Relaxed surfaces of HfCuF7 (P21)

Miller indices refer to the conventional cell with roughly a = 5.7 Å, b = 5.3 Å, c = 7.7 Å, beta = 103.0°. A slab's termination, or an adsorbate's site, needn't be the most stable one. Unless it was free, the lattice is the bulk crystal's, which may come from another functional.

A (10-1) slab (8 Cu, 56 F and 8 Hf atoms, net moment 4 μB), relaxed in r2SCAN+rVV10:
72
Lattice="5.2534 0 0 0 8.292 0 0 0 35.9144" pbc="T T F"
F 3.964 2.141 7.609
F 2.783 4.205 8.101
Cu 4.157 3.408 8.726
F 3.568 6.974 8.76
F 0.387 2.525 9.437
F 4.468 4.812 9.846
F 2.964 2.186 10.237
F 5.191 0.103 10.335
Hf 3.967 6.745 10.578
F 2.336 8.046 10.769
Hf 1.298 1.571 10.982
F 0.463 6.1 11.46
F 1.225 3.523 11.655
F 2.877 5.451 11.707
F 4.916 1.714 12.291
F 4.005 7.57 12.602
Cu 1.349 5.056 12.747
F 2.275 1.357 12.816
Cu 3.916 0.837 13.596
F 5.026 4.464 13.606
F 1.557 6.64 13.714
F 2.451 4.109 13.934
F 0.263 0.319 14.432
F 4.018 2.37 14.669
F 3.028 8.217 15.009
F 4.967 6.12 15.345
Hf 3.92 4.329 15.409
Hf 1.289 7.441 15.744
F 2.332 5.644 15.818
F 0.385 3.562 16.203
F 1.339 1.116 16.461
F 2.896 3.12 16.678
F 5.042 7.664 17.192
F 4.108 5.124 17.453
Cu 1.324 2.632 17.578
F 2.374 7.333 17.563
F 5 2.027 18.409
Cu 3.95 6.728 18.394
F 1.482 4.236 18.519
F 2.415 1.696 18.779
F 0.269 6.24 19.294
F 3.966 8.244 19.511
F 3.011 5.798 19.769
Hf 3.916 1.919 20.228
F 4.958 3.716 20.154
F 2.34 3.24 20.627
Hf 1.293 5.031 20.563
F 0.402 1.143 20.963
F 1.391 6.989 21.303
F 2.889 0.749 21.54
F 5.078 5.251 22.038
F 4.184 2.72 22.258
Cu 1.289 0.231 22.376
F 2.4 4.896 22.366
Cu 3.975 4.304 23.225
F 4.902 8.003 23.156
F 1.379 1.79 23.369
F 2.289 7.646 23.68
F 0.25 3.909 24.265
F 3.852 5.837 24.317
F 3.09 3.26 24.512
Hf 3.925 7.788 24.99
F 4.963 1.314 25.203
Hf 1.341 2.614 25.394
F 2.564 0.965 25.637
F 0.338 7.174 25.735
F 1.842 4.548 26.125
F 3.013 6.834 26.534
F 0.941 2.386 27.212
Cu 1.53 5.952 27.246
F 0.157 5.155 27.871
F 1.338 7.219 28.363
